Relaxed structures from a DFT study of CH3C(CH2)NH2 adsorbed on Si-terminated NiSi2(111)

They can include metastable forms and reference structures, such as a clean host or a free molecule. Learned potentials proposed many of the starting structures, and made any amorphous part.

A slab (C3H7NNi36Si72), relaxed in rev-vdW-DF2 with the first 54 atoms held:
119
Lattice="11.5344 0 0 -5.7672 9.9891 0 0 0 27.5" pbc="T T F"
Si 0 2.22 6
Si 3.845 2.22 6
Si 7.69 2.22 6
Si -1.922 5.55 6
Si 1.922 5.55 6
Si 5.767 5.55 6
Si -3.845 8.879 6
Si 0 8.879 6
Si 3.845 8.879 6
Ni 1.922 1.11 6.785
Ni 5.767 1.11 6.785
Ni 9.612 1.11 6.785
Ni 0 4.44 6.785
Ni 3.845 4.44 6.785
Ni 7.69 4.44 6.785
Ni -1.922 7.769 6.785
Ni 1.922 7.769 6.785
Ni 5.767 7.769 6.785
Si 0 0 7.57
Si 3.845 0 7.57
Si 7.69 0 7.57
Si -1.922 3.33 7.57
Si 1.922 3.33 7.57
Si 5.767 3.33 7.57
Si -3.845 6.659 7.57
Si 0 6.659 7.57
Si 3.845 6.659 7.57
Si 1.922 1.11 9.139
Si 5.767 1.11 9.139
Si 9.612 1.11 9.139
Si 0 4.44 9.139
Si 3.845 4.44 9.139
Si 7.69 4.44 9.139
Si -1.922 7.769 9.139
Si 1.922 7.769 9.139
Si 5.767 7.769 9.139
Ni 0 0 9.924
Ni 3.845 0 9.924
Ni 7.69 0 9.924
Ni -1.922 3.33 9.924
Ni 1.922 3.33 9.924
Ni 5.767 3.33 9.924
Ni -3.845 6.659 9.924
Ni 0 6.659 9.924
Ni 3.845 6.659 9.924
Si 0 2.22 10.709
Si 3.845 2.22 10.709
Si 7.69 2.22 10.709
Si -1.922 5.55 10.709
Si 1.922 5.55 10.709
Si 5.767 5.55 10.709
Si -3.845 8.879 10.709
Si 0 8.879 10.709
Si 3.845 8.879 10.709
Si -1.888 3.312 12.271
Si 1.956 3.312 12.273
Si 5.795 3.311 12.268
Si -3.811 6.639 12.273
Si 0.036 6.639 12.276
Si 3.878 6.64 12.272
Si -5.733 9.97 12.275
Si -1.889 9.968 12.273
Si 1.955 9.969 12.271
Ni 0.038 2.203 13.062
Ni 3.879 2.198 13.065
Ni 7.718 2.203 13.052
Ni -1.886 5.527 13.064
Ni 1.962 5.528 13.07
Ni 5.801 5.525 13.063
Ni -3.808 8.857 13.065
Ni 0.039 8.86 13.064
Ni 3.879 8.856 13.064
Si 1.958 1.086 13.849
Si 5.804 1.089 13.845
Si 9.647 1.091 13.821
Si 7.727 4.417 13.845
Si -1.881 7.747 13.846
Si 5.805 7.746 13.836
Si 0.04 4.419 13.853
Si 3.882 4.414 13.853
Si 1.961 7.746 13.854
Si 3.886 2.183 15.442
Si 7.739 2.193 15.426
Si -1.865 5.51 15.444
Si 5.817 5.523 15.439
Si 0.066 8.852 15.444
Si 0.054 2.205 15.45
Si 1.986 5.517 15.456
Si -3.769 8.837 15.453
Si 3.893 8.843 15.451
Ni 9.656 1.091 16.104
Ni 5.83 7.741 16.131
Ni 1.967 1.069 16.154
Ni 5.819 1.083 16.152
Ni 0.06 4.413 16.165
Ni 3.9 4.402 16.163
Ni 7.741 4.407 16.153
Ni -1.848 7.732 16.151
Ni 1.982 7.737 16.166
Si -1.873 3.29 16.891
Si 1.975 3.285 16.903
Si 5.823 3.297 16.86
Si -3.782 6.627 16.872
Si 0.06 6.629 16.877
Si 3.911 6.631 16.905
Si -5.734 9.963 16.88
Si -1.867 9.958 16.881
Si 1.98 9.973 16.885
H 4.439 9.543 18.919
C 5.45 9.973 18.905
H 5.592 7.411 19.123
H 2.482 0.249 19.228
H -0.324 1.05 19.162
C -5.093 9.206 19.599
N 6.328 7.885 19.66
H 7.117 7.308 19.944
C -3.851 9.846 20.101
H -3.204 9.146 20.645
H 1.683 0.722 20.737

A slab (C3H7NNi36Si72), relaxed in rev-vdW-DF2 with the first 54 atoms held:
119
Lattice="11.5344 0 0 -5.7672 9.9891 0 0 0 27.5" pbc="T T F"
Si 0 2.22 6
Si 3.845 2.22 6
Si 7.69 2.22 6
Si -1.922 5.55 6
Si 1.922 5.55 6
Si 5.767 5.55 6
Si -3.845 8.879 6
Si 0 8.879 6
Si 3.845 8.879 6
Ni 1.922 1.11 6.785
Ni 5.767 1.11 6.785
Ni 9.612 1.11 6.785
Ni 0 4.44 6.785
Ni 3.845 4.44 6.785
Ni 7.69 4.44 6.785
Ni -1.922 7.769 6.785
Ni 1.922 7.769 6.785
Ni 5.767 7.769 6.785
Si 0 0 7.57
Si 3.845 0 7.57
Si 7.69 0 7.57
Si -1.922 3.33 7.57
Si 1.922 3.33 7.57
Si 5.767 3.33 7.57
Si -3.845 6.659 7.57
Si 0 6.659 7.57
Si 3.845 6.659 7.57
Si 1.922 1.11 9.139
Si 5.767 1.11 9.139
Si 9.612 1.11 9.139
Si 0 4.44 9.139
Si 3.845 4.44 9.139
Si 7.69 4.44 9.139
Si -1.922 7.769 9.139
Si 1.922 7.769 9.139
Si 5.767 7.769 9.139
Ni 0 0 9.924
Ni 3.845 0 9.924
Ni 7.69 0 9.924
Ni -1.922 3.33 9.924
Ni 1.922 3.33 9.924
Ni 5.767 3.33 9.924
Ni -3.845 6.659 9.924
Ni 0 6.659 9.924
Ni 3.845 6.659 9.924
Si 0 2.22 10.709
Si 3.845 2.22 10.709
Si 7.69 2.22 10.709
Si -1.922 5.55 10.709
Si 1.922 5.55 10.709
Si 5.767 5.55 10.709
Si -3.845 8.879 10.709
Si 0 8.879 10.709
Si 3.845 8.879 10.709
Si -1.89 3.313 12.276
Si 1.955 3.311 12.271
Si 5.801 3.31 12.271
Si -3.811 6.639 12.272
Si 0.032 6.638 12.273
Si 3.878 6.641 12.275
Si -5.733 9.97 12.273
Si -1.887 9.964 12.268
Si 1.957 9.97 12.273
Ni 0.038 2.2 13.063
Ni 3.881 2.19 13.053
Ni 7.723 2.201 13.064
Ni -1.889 5.531 13.071
Ni 1.955 5.528 13.062
Ni 5.806 5.528 13.064
Ni -3.805 8.857 13.064
Ni 0.038 8.856 13.064
Ni 3.882 8.859 13.065
Si 1.961 1.086 13.845
Si 5.806 1.085 13.845
Si 9.65 1.09 13.846
Si 3.883 4.412 13.822
Si 1.964 7.744 13.849
Si 5.807 7.746 13.838
Si 0.036 4.418 13.853
Si 7.729 4.417 13.853
Si -1.881 7.747 13.853
Si 0.062 2.193 15.443
Si 3.899 2.18 15.425
Si 7.736 2.193 15.443
Si -3.793 8.839 15.44
Si 0.066 8.838 15.442
Si -1.87 5.525 15.455
Si 1.963 5.507 15.45
Si 5.83 5.513 15.451
Si 3.899 8.869 15.454
Ni 3.897 4.39 16.104
Ni 5.815 7.739 16.135
Ni 1.981 1.074 16.152
Ni 5.821 1.071 16.153
Ni 9.664 1.096 16.151
Ni 0.049 4.408 16.165
Ni 7.744 4.41 16.165
Ni -1.863 7.739 16.164
Ni 1.99 7.731 16.153
Si -1.871 3.302 16.875
Si 1.987 3.298 16.891
Si 5.808 3.293 16.884
Si -3.799 6.637 16.906
Si 0.066 6.632 16.903
Si 3.904 6.602 16.879
Si -5.716 9.965 16.873
Si -1.867 9.959 16.86
Si 1.978 9.957 16.883
H 4.962 5.667 18.926
C 4.061 6.296 18.904
H 6.149 7.786 19.128
H 3.159 5.724 19.152
H 2.32 8.487 19.236
C 4.177 7.544 19.599
N 5.353 8.155 19.662
H 5.418 9.13 19.946
C 2.97 8.246 20.103
H 3.21 9.18 20.626
H 2.385 7.59 20.763

A slab (C3H7NNi36Si72), relaxed in rev-vdW-DF2 with the first 54 atoms held:
119
Lattice="11.5344 0 0 -5.7672 9.9891 0 0 0 27.5" pbc="T T F"
Si 0 2.22 6
Si 3.845 2.22 6
Si 7.69 2.22 6
Si -1.922 5.55 6
Si 1.922 5.55 6
Si 5.767 5.55 6
Si -3.845 8.879 6
Si 0 8.879 6
Si 3.845 8.879 6
Ni 1.922 1.11 6.785
Ni 5.767 1.11 6.785
Ni 9.612 1.11 6.785
Ni 0 4.44 6.785
Ni 3.845 4.44 6.785
Ni 7.69 4.44 6.785
Ni -1.922 7.769 6.785
Ni 1.922 7.769 6.785
Ni 5.767 7.769 6.785
Si 0 0 7.57
Si 3.845 0 7.57
Si 7.69 0 7.57
Si -1.922 3.33 7.57
Si 1.922 3.33 7.57
Si 5.767 3.33 7.57
Si -3.845 6.659 7.57
Si 0 6.659 7.57
Si 3.845 6.659 7.57
Si 1.922 1.11 9.139
Si 5.767 1.11 9.139
Si 9.612 1.11 9.139
Si 0 4.44 9.139
Si 3.845 4.44 9.139
Si 7.69 4.44 9.139
Si -1.922 7.769 9.139
Si 1.922 7.769 9.139
Si 5.767 7.769 9.139
Ni 0 0 9.924
Ni 3.845 0 9.924
Ni 7.69 0 9.924
Ni -1.922 3.33 9.924
Ni 1.922 3.33 9.924
Ni 5.767 3.33 9.924
Ni -3.845 6.659 9.924
Ni 0 6.659 9.924
Ni 3.845 6.659 9.924
Si 0 2.22 10.709
Si 3.845 2.22 10.709
Si 7.69 2.22 10.709
Si -1.922 5.55 10.709
Si 1.922 5.55 10.709
Si 5.767 5.55 10.709
Si -3.845 8.879 10.709
Si 0 8.879 10.709
Si 3.845 8.879 10.709
Si -1.889 3.311 12.273
Si 1.95 3.31 12.268
Si 5.802 3.312 12.271
Si -3.809 6.639 12.276
Si 0.033 6.639 12.272
Si 3.879 6.639 12.273
Si -5.734 9.968 12.273
Si -1.889 9.968 12.271
Si 1.956 9.97 12.275
Ni 0.034 2.197 13.065
Ni 3.873 2.203 13.052
Ni 7.728 2.202 13.062
Ni -1.883 5.528 13.07
Ni 1.956 5.524 13.063
Ni 5.803 5.527 13.064
Ni -3.806 8.86 13.064
Ni 0.034 8.855 13.064
Ni 3.881 8.857 13.065
Si 1.959 1.089 13.845
Si 5.802 1.091 13.822
Si 3.882 4.417 13.845
Si 1.961 7.745 13.835
Si 5.808 7.746 13.847
Si 9.647 1.085 13.85
Si 0.037 4.414 13.853
Si 7.73 4.418 13.853
Si -1.885 7.745 13.853
Si 0.041 2.182 15.443
Si 3.894 2.192 15.426
Si 1.972 5.522 15.439
Si 5.824 5.509 15.444
Si -3.779 8.852 15.444
Si 7.744 2.205 15.451
Si -1.86 5.516 15.456
Si 0.048 8.842 15.451
Si 3.92 8.836 15.453
Ni 5.811 1.09 16.105
Ni 1.985 7.74 16.13
Ni 1.974 1.082 16.152
Ni 9.656 1.068 16.155
Ni 0.055 4.401 16.163
Ni 3.896 4.406 16.154
Ni 7.749 4.413 16.165
Ni -1.863 7.737 16.165
Ni 5.841 7.731 16.151
Si -1.871 3.284 16.904
Si 1.978 3.297 16.86
Si 5.817 3.289 16.891
Si -3.785 6.629 16.877
Si 0.066 6.63 16.905
Si 3.907 6.626 16.873
Si -5.712 9.958 16.882
Si -1.865 9.972 16.885
Si 1.955 9.961 16.881
H 0.587 9.551 18.918
C 1.603 9.969 18.906
H 1.716 7.404 19.12
H 10.174 0.205 19.224
H 7.374 1.046 19.165
C 2.585 9.19 19.599
N 2.456 7.871 19.66
H 3.239 7.285 19.942
C 3.835 9.815 20.099
H 4.472 9.11 20.649
H 9.38 0.698 20.73

A slab (C3H7NNi36Si72), relaxed in rev-vdW-DF2 with the first 54 atoms held:
119
Lattice="11.5344 0 0 -5.7672 9.9891 0 0 0 27.5" pbc="T T F"
Si 0 2.22 6
Si 3.845 2.22 6
Si 7.69 2.22 6
Si -1.922 5.55 6
Si 1.922 5.55 6
Si 5.767 5.55 6
Si -3.845 8.879 6
Si 0 8.879 6
Si 3.845 8.879 6
Ni 1.922 1.11 6.785
Ni 5.767 1.11 6.785
Ni 9.612 1.11 6.785
Ni 0 4.44 6.785
Ni 3.845 4.44 6.785
Ni 7.69 4.44 6.785
Ni -1.922 7.769 6.785
Ni 1.922 7.769 6.785
Ni 5.767 7.769 6.785
Si 0 0 7.57
Si 3.845 0 7.57
Si 7.69 0 7.57
Si -1.922 3.33 7.57
Si 1.922 3.33 7.57
Si 5.767 3.33 7.57
Si -3.845 6.659 7.57
Si 0 6.659 7.57
Si 3.845 6.659 7.57
Si 1.922 1.11 9.139
Si 5.767 1.11 9.139
Si 9.612 1.11 9.139
Si 0 4.44 9.139
Si 3.845 4.44 9.139
Si 7.69 4.44 9.139
Si -1.922 7.769 9.139
Si 1.922 7.769 9.139
Si 5.767 7.769 9.139
Ni 0 0 9.924
Ni 3.845 0 9.924
Ni 7.69 0 9.924
Ni -1.922 3.33 9.924
Ni 1.922 3.33 9.924
Ni 5.767 3.33 9.924
Ni -3.845 6.659 9.924
Ni 0 6.659 9.924
Ni 3.845 6.659 9.924
Si 0 2.22 10.709
Si 3.845 2.22 10.709
Si 7.69 2.22 10.709
Si -1.922 5.55 10.709
Si 1.922 5.55 10.709
Si 5.767 5.55 10.709
Si -3.845 8.879 10.709
Si 0 8.879 10.709
Si 3.845 8.879 10.709
Si -1.872 3.305 12.274
Si 1.955 3.306 12.281
Si 5.781 3.301 12.268
Si 3.851 6.64 12.271
Si -3.808 6.664 12.272
Si 0.051 6.654 12.28
Si 1.943 9.947 12.27
Si -5.737 9.967 12.281
Si -1.89 9.972 12.28
Ni 7.717 2.154 13.034
Ni -1.851 5.558 13.043
Ni 5.765 5.55 13.031
Ni 0.038 2.194 13.061
Ni 3.882 2.199 13.072
Ni 1.954 5.515 13.102
Ni -3.807 8.867 13.071
Ni 0.027 8.864 13.103
Ni 3.866 8.851 13.063
Si 7.72 4.419 13.558
Si 9.656 1.074 13.844
Si 5.799 7.76 13.839
Si 1.965 1.093 13.871
Si 5.794 1.088 13.893
Si 0.038 4.403 13.894
Si 3.883 4.41 13.887
Si 1.95 7.742 13.877
Si -1.891 7.759 13.894
Si 7.743 2.16 15.409
Si 5.834 5.523 15.413
Si -1.817 5.567 15.444
Si 3.893 8.841 15.447
Si 0.079 2.173 15.452
Si 3.898 2.186 15.476
Si 1.989 5.497 15.497
Si -3.789 8.862 15.479
Si 0.04 8.871 15.497
Ni 7.812 4.412 15.724
Ni 5.827 7.736 16.138
Ni 1.983 1.085 16.181
Ni 5.835 1.128 16.232
Ni 9.675 1.073 16.157
Ni 0.044 4.386 16.235
Ni 3.953 4.397 16.216
Ni -1.89 7.744 16.23
Ni 1.965 7.731 16.186
Si 9.543 3.317 16.814
Si 2.003 3.298 16.937
Si 6.028 3.43 16.92
Si 7.708 6.462 16.887
Si 0.037 6.622 16.932
Si 3.915 6.632 16.901
Si -5.713 9.945 16.901
Si -1.865 9.977 16.941
Si 1.985 9.964 16.913
N 8.414 3.327 18.552
C 7.059 4.032 18.572
C 7.317 5.563 18.592
H 8.266 2.316 18.705
H 6.408 6.059 18.971
H 8.116 5.788 19.328
H 8.976 3.663 19.352
C 6.332 3.593 19.845
H 6.188 2.5 19.866
H 5.336 4.06 19.882
H 6.884 3.895 20.753

A slab (C3H7NNi36Si72), relaxed in rev-vdW-DF2 with the first 54 atoms held:
119
Lattice="11.5344 0 0 -5.7672 9.9891 0 0 0 27.5" pbc="T T F"
Si 0 2.22 6
Si 3.845 2.22 6
Si 7.69 2.22 6
Si -1.922 5.55 6
Si 1.922 5.55 6
Si 5.767 5.55 6
Si -3.845 8.879 6
Si 0 8.879 6
Si 3.845 8.879 6
Ni 1.922 1.11 6.785
Ni 5.767 1.11 6.785
Ni 9.612 1.11 6.785
Ni 0 4.44 6.785
Ni 3.845 4.44 6.785
Ni 7.69 4.44 6.785
Ni -1.922 7.769 6.785
Ni 1.922 7.769 6.785
Ni 5.767 7.769 6.785
Si 0 0 7.57
Si 3.845 0 7.57
Si 7.69 0 7.57
Si -1.922 3.33 7.57
Si 1.922 3.33 7.57
Si 5.767 3.33 7.57
Si -3.845 6.659 7.57
Si 0 6.659 7.57
Si 3.845 6.659 7.57
Si 1.922 1.11 9.139
Si 5.767 1.11 9.139
Si 9.612 1.11 9.139
Si 0 4.44 9.139
Si 3.845 4.44 9.139
Si 7.69 4.44 9.139
Si -1.922 7.769 9.139
Si 1.922 7.769 9.139
Si 5.767 7.769 9.139
Ni 0 0 9.924
Ni 3.845 0 9.924
Ni 7.69 0 9.924
Ni -1.922 3.33 9.924
Ni 1.922 3.33 9.924
Ni 5.767 3.33 9.924
Ni -3.845 6.659 9.924
Ni 0 6.659 9.924
Ni 3.845 6.659 9.924
Si 0 2.22 10.709
Si 3.845 2.22 10.709
Si 7.69 2.22 10.709
Si -1.922 5.55 10.709
Si 1.922 5.55 10.709
Si 5.767 5.55 10.709
Si -3.845 8.879 10.709
Si 0 8.879 10.709
Si 3.845 8.879 10.709
Si -1.89 3.309 12.273
Si 1.955 3.311 12.275
Si 5.802 3.309 12.272
Si -3.809 6.635 12.268
Si 0.035 6.641 12.273
Si 3.879 6.641 12.273
Si -5.734 9.97 12.271
Si -1.888 9.969 12.271
Si 1.955 9.972 12.276
Ni 0.033 2.199 13.062
Ni 3.884 2.198 13.064
Ni 7.724 2.201 13.071
Ni -1.884 5.527 13.064
Ni 1.959 5.529 13.065
Ni 5.808 5.528 13.063
Ni -3.808 8.849 13.053
Ni 0.033 8.86 13.063
Ni 3.883 8.86 13.063
Si 1.96 1.082 13.822
Si 3.885 4.416 13.836
Si -1.884 7.744 13.845
Si 1.961 7.749 13.846
Si 5.806 7.746 13.845
Si 5.807 1.087 13.853
Si 9.649 1.088 13.853
Si 0.042 4.414 13.85
Si 7.731 4.418 13.852
Si -1.855 5.508 15.443
Si 5.82 5.51 15.44
Si -3.79 8.84 15.426
Si 0.047 8.852 15.443
Si 3.907 8.852 15.443
Si 0.042 2.178 15.451
Si 3.908 2.183 15.451
Si 7.743 2.195 15.455
Si 1.977 5.54 15.454
Ni 1.974 1.061 16.105
Ni 3.895 4.41 16.132
Ni 5.822 1.08 16.164
Ni 9.661 1.078 16.165
Ni 0.07 4.401 16.155
Ni 7.751 4.41 16.163
Ni -1.868 7.73 16.152
Ni 5.827 7.733 16.153
Ni 1.975 7.756 16.151
Si -1.855 3.302 16.903
Si 1.985 3.274 16.881
Si 5.815 3.306 16.904
Si -3.789 6.629 16.859
Si 0.055 6.627 16.883
Si 3.897 6.634 16.875
Si -5.702 9.958 16.891
Si -1.881 9.952 16.884
Si 1.974 9.961 16.875
H 3.024 2.305 18.921
C 2.148 2.968 18.907
H 4.299 4.367 19.124
H 1.227 2.432 19.163
H 0.521 5.261 19.229
C 2.319 4.21 19.599
N 3.521 4.769 19.661
H 3.628 5.742 19.943
C 1.145 4.968 20.101
H 1.428 5.878 20.644
H 0.514 4.334 20.739
